Relaxed surfaces of C5Ta8Nb2Hg4 (P-3m1)

Miller indices refer to the conventional cell with roughly a = 3.1 Å, c = 35.7 Å. A slab's termination, or an adsorbate's site, needn't be the most stable one. Unless it was free, the lattice is the bulk crystal's, which may come from another functional.

A (0001) slab (5 C, 4 Hg, 2 Nb and 8 Ta atoms), relaxed in r2SCAN:
19
Lattice="3.1225 0 0 -1.5613 2.7042 0 0 0 47.7" pbc="T T F"
Hg 0 0 7.381
Hg 0 0 10.341
Nb 1.561 0.901 12.749
C 0 0 13.986
Ta 0 1.803 15.219
Ta 1.561 0.901 17.672
C 0 0 18.916
Ta 0 1.803 20.163
Ta 1.561 0.901 22.601
C 0 0 23.85
Ta 0 1.803 25.099
Ta 1.561 0.901 27.537
C 0 0 28.784
Ta 0 1.803 30.028
Ta 1.561 0.901 32.481
C 0 0 33.714
Nb 0 1.803 34.951
Hg 0 0 37.359
Hg 0 0 40.319

A (01-13) slab (20 C, 16 Hg, 8 Nb and 32 Ta atoms), relaxed in r2SCAN with the first 35 atoms held:
76
Lattice="3.1225 0 0 -1.5613 36.6643 0 0 0 27.5663" pbc="T T F"
Hg 0 22.893 11.498
C 1.561 10.218 11.601
Ta 0 30.438 11.634
Ta 1.561 1.417 11.749
Ta 0 3.994 12.088
Hg 0 20.072 12.138
Nb 0 11.629 12.205
C 1.561 31.853 12.238
C 1.561 5.41 12.691
Nb 0 25.634 12.724
Hg 0 17.19 12.792
Ta 0 33.269 12.841
Ta 1.561 35.845 13.18
Ta 0 6.825 13.295
C 1.561 27.045 13.329
Hg 0 14.37 13.431
Ta 1.561 9.416 13.631
C 1.561 0.598 13.783
Ta 0 28.445 13.935
Hg 1.561 23.491 14.135
C 0 10.816 14.238
Ta 1.561 31.036 14.271
Ta 0 2.016 14.386
Ta 1.561 4.592 14.726
Nb 1.561 12.227 14.842
Hg 1.561 20.671 14.775
C 0 32.451 14.875
C 0 6.008 15.329
Hg 1.561 17.789 15.429
Nb 1.561 26.232 15.361
Ta 1.561 33.867 15.478
Ta 0 36.444 15.818
Ta 1.561 7.423 15.932
C 0 27.643 15.966
Hg 1.561 14.968 16.069
Nb 0 24.56 7.705
Ta -0.001 32.238 7.717
C 1.562 25.99 7.964
Ta 1.561 34.632 8.042
C 0 36.106 8.394
Hg 1.562 22.178 8.53
Ta 0 27.268 8.732
Ta 1.561 29.881 9.032
Ta 0 0.763 9.15
Hg 1.56 19.422 9.294
Ta 1.56 3.396 9.586
C 0 31.268 9.614
C -0.001 4.85 9.931
Hg 1.56 16.522 9.911
Nb 1.561 25.043 10.072
Ta 1.561 32.668 10.243
Ta 0 35.237 10.563
Ta 1.561 6.173 10.681
Hg 1.56 13.744 10.748
C 0 26.474 10.716
Ta 0 8.809 11.142
C 1.561 36.66 11.159
Ta 1.561 27.878 11.314
Ta 0 9.997 16.24
Ta 1.561 29.048 16.4
C 0 1.143 16.547
C 1.561 11.39 16.846
Hg 0 24.116 16.825
Ta 1.561 2.595 16.89
Ta 0 31.708 16.891
Ta 0 5.218 17.333
C 1.561 32.931 17.309
Nb 0 12.821 17.49
Hg 0.003 21.328 17.657
C 1.561 6.531 18.081
Hg 0 18.417 18.275
Ta -0.001 7.979 18.412
Ta 1.561 10.583 18.826
Hg -0.001 15.662 19.048
C -0.001 11.844 19.603
Nb 1.56 13.273 19.861

A (01-13) slab (20 C, 16 Hg, 8 Nb and 32 Ta atoms), relaxed in r2SCAN with the first 30 atoms held:
76
Lattice="3.1225 0 0 -1.5613 36.6643 0 0 0 24.9949" pbc="T T F"
Ta 1.561 35.845 10.576
Ta 0 6.825 10.691
C 1.561 27.045 10.724
Hg 0 14.37 10.827
Ta 1.561 9.416 11.027
C 1.561 0.598 11.179
Ta 0 28.445 11.331
Hg 1.561 23.491 11.531
C 0 10.816 11.633
Ta 1.561 31.036 11.667
Ta 0 2.016 11.782
Ta 1.561 4.592 12.121
Nb 1.561 12.227 12.238
Hg 1.561 20.671 12.17
C 0 32.451 12.271
C 0 6.008 12.724
Hg 1.561 17.789 12.824
Nb 1.561 26.232 12.757
Ta 1.561 33.867 12.874
Ta 0 36.444 13.213
Ta 1.561 7.423 13.328
C 0 27.643 13.361
Hg 1.561 14.968 13.464
Ta 0 10.015 13.664
C 0 1.197 13.816
Ta 1.561 29.043 13.968
Hg 0 24.089 14.168
C 1.561 11.414 14.271
Ta 0 31.635 14.304
Ta 1.561 2.614 14.419
Hg 1.561 16.435 7.26
C 0.001 4.915 7.611
Nb 1.563 25.132 7.716
Ta 1.561 32.798 7.738
Ta 1.562 6.129 8.049
C 0.001 26.563 7.978
Hg 1.562 13.599 8.134
Ta 0 35.19 8.057
C -1.561 36.657 8.415
Ta 0.001 8.751 8.535
Hg 0.002 22.747 8.499
Ta 1.563 27.845 8.745
C 1.561 10.16 8.898
Ta 0 30.456 9.068
Ta 1.562 1.321 9.177
Hg 0.001 19.99 9.237
Ta 0 3.972 9.414
Nb 0 11.504 9.544
C 1.561 31.852 9.644
Hg 0.001 17.149 10.003
C 1.561 5.375 10.069
Nb 0 25.617 10.092
Ta 0 33.259 10.268
Ta 0 5.2 14.727
Nb 0 12.843 14.903
C 1.561 33.085 14.926
Hg -0.001 21.31 14.992
C 1.561 6.607 15.351
Nb 0 26.955 15.451
Ta 0 34.488 15.581
Ta -0.001 0.474 15.817
Hg -0.001 18.469 15.758
Ta 0 8.003 15.927
C 1.561 28.299 16.097
Ta 1.56 10.614 16.25
Hg -0.002 15.713 16.496
Ta -0.001 29.709 16.46
C 1.561 1.802 16.58
Ta 0 3.269 16.938
Hg 1.561 24.86 16.861
Ta 1.561 32.33 16.946
C -0.001 11.897 17.016
Ta 1.561 5.662 17.257
Nb 1.56 13.327 17.279
C -0.001 33.544 17.384
Hg 1.562 22.024 17.735

A (01-12) slab (20 C, 16 Hg, 8 Nb and 32 Ta atoms), relaxed in r2SCAN with the first 34 atoms held:
76
Lattice="3.1225 0 0 0 36.1622 0 0 0 26.7294" pbc="T T F"
C 1.561 5.283 11.29
Nb 0 11.52 11.258
Ta 0 35.197 11.323
Hg 0 22.806 11.374
Ta 1.561 27.761 11.536
Hg 0 19.947 11.807
C 1.561 0.404 12.028
Ta 0 6.65 11.995
Ta 0 30.321 12.061
Hg 0 17.024 12.249
Ta 1.561 9.21 12.519
Ta 0 1.774 12.732
Hg 0 14.165 12.681
Nb 0 25.451 12.798
C 1.561 31.688 12.766
C 0 10.562 13.226
Ta 1.561 4.319 13.259
C 1.561 26.814 13.503
Ta 0 33.056 13.47
Nb 1.561 11.925 13.932
C 0 5.687 13.964
Hg 1.561 23.211 14.048
Ta 1.561 35.601 13.997
Ta 0 28.166 14.21
Hg 1.561 20.351 14.481
C 0 0.809 14.702
Ta 1.561 7.054 14.669
Ta 1.561 30.726 14.735
Hg 1.561 17.429 14.923
Ta 0 9.614 15.193
Ta 1.561 2.179 15.406
Hg 1.561 14.569 15.355
C 0 32.093 15.439
Nb 1.561 25.855 15.471
Nb 0 24.734 7.697
C 1.561 26.139 8.061
Ta 0 32.373 8.274
Hg 1.561 22.306 8.369
C 0 5.024 8.793
Ta 1.561 34.736 8.765
Hg 1.561 19.505 8.92
Ta 0 27.358 8.924
C 0 0.012 9.232
Ta 1.561 6.203 9.328
Hg 1.561 16.572 9.323
Ta 1.561 29.936 9.426
Ta 0 8.812 10.012
Hg 1.561 13.742 9.951
Ta 1.561 1.282 10.087
Nb 1.561 25.038 10.099
C 0 31.286 10.102
Ta 0 3.928 10.507
C 1.561 10.203 10.489
C 0 26.414 10.845
Ta 1.561 32.642 10.829
Ta 0 4.733 15.9
C 1.561 10.962 15.884
C 0 27.173 16.241
Ta 1.561 33.448 16.222
C 1.561 6.09 16.627
Nb 0 12.338 16.631
Ta 0 36.094 16.642
Ta 1.561 28.564 16.717
Hg 0 23.633 16.779
Ta 0 7.439 17.303
Hg 0 20.803 17.406
Ta 0 31.173 17.401
C 1.561 1.202 17.498
Ta 1.561 10.018 17.805
Hg 0 17.87 17.809
C 1.561 32.351 17.936
Ta 0 2.639 17.965
Hg 0 15.069 18.36
Ta 1.561 5.002 18.456
C 0 11.237 18.668
Nb 1.561 12.641 19.032

A (01-11) slab (20 C, 16 Hg, 8 Nb and 32 Ta atoms), relaxed in r2SCAN with the first 32 atoms held:
76
Lattice="3.1225 0 0 -1.5613 35.8576 0 0 0 27.6998" pbc="T T F"
C 1.561 5.124 11.727
Ta 1.561 29.831 11.666
Nb 1.561 24.919 12.038
C 1.561 0.204 12.099
Nb 0 11.346 12.16
Ta 0 6.434 12.532
C 0 31.142 12.471
C 0 26.226 12.843
Ta 0 1.517 12.904
Hg 0 22.592 13.118
Ta 1.561 8.948 13.246
Hg 0 19.708 13.336
Ta 1.561 32.454 13.276
Ta 1.561 4.016 13.619
Hg 0 16.761 13.559
Ta 1.561 27.521 13.649
Hg 0 13.877 13.777
Ta 0 34.952 13.991
C 0 10.244 14.052
C 0 5.328 14.424
Ta 0 30.035 14.363
Nb 0 25.123 14.734
C 0 0.408 14.796
Nb 1.561 11.55 14.857
Ta 1.561 6.638 15.228
C 1.561 31.346 15.168
C 1.561 26.43 15.539
Ta 1.561 1.721 15.6
Hg 1.561 22.796 15.814
Ta 0 9.152 15.942
Hg 1.561 19.912 16.032
Ta 0 32.657 15.972
C 0 25.98 7.656
Ta 1.561 32.168 8.047
Ta 1.561 27.167 8.28
Ta 0 34.478 8.722
Ta 0 29.666 8.997
C 0 5.052 9.218
C 0 0.015 9.297
Nb 0 24.845 9.268
Ta 1.561 6.187 9.84
C 1.561 30.944 9.79
C 1.561 26.065 10.136
Ta 1.561 1.221 10.236
Hg 1.561 22.435 10.207
Hg 1.562 19.559 10.399
Hg 1.562 16.568 10.6
Ta 0 32.234 10.611
Ta 0 8.739 10.717
Ta 0 3.83 10.845
Hg 1.561 13.672 11.025
Ta 0 27.352 10.976
C 1.561 10.092 11.294
Ta 1.561 34.729 11.319
Ta 0 4.234 16.284
Ta 0 27.782 16.258
Hg 1.561 16.989 16.451
Hg 1.561 14.118 16.596
C 1.561 10.444 16.732
Ta 1.561 35.252 16.661
C 1.561 5.533 17.11
Ta 1.561 30.33 17.073
Nb 1.561 25.398 17.344
C 1.561 0.591 17.615
Nb 0 11.766 17.571
C 0 31.491 17.651
Ta 0 6.83 17.885
Ta 0 1.989 18.185
Ta 1.561 9.372 18.582
Hg 0 23.258 18.672
Ta 1.561 4.311 18.852
Hg 0 20.331 19.011
Hg 0 17.306 19.303
C 0 10.533 19.524
Hg 0 14.422 19.637
Nb 1.561 11.917 19.977
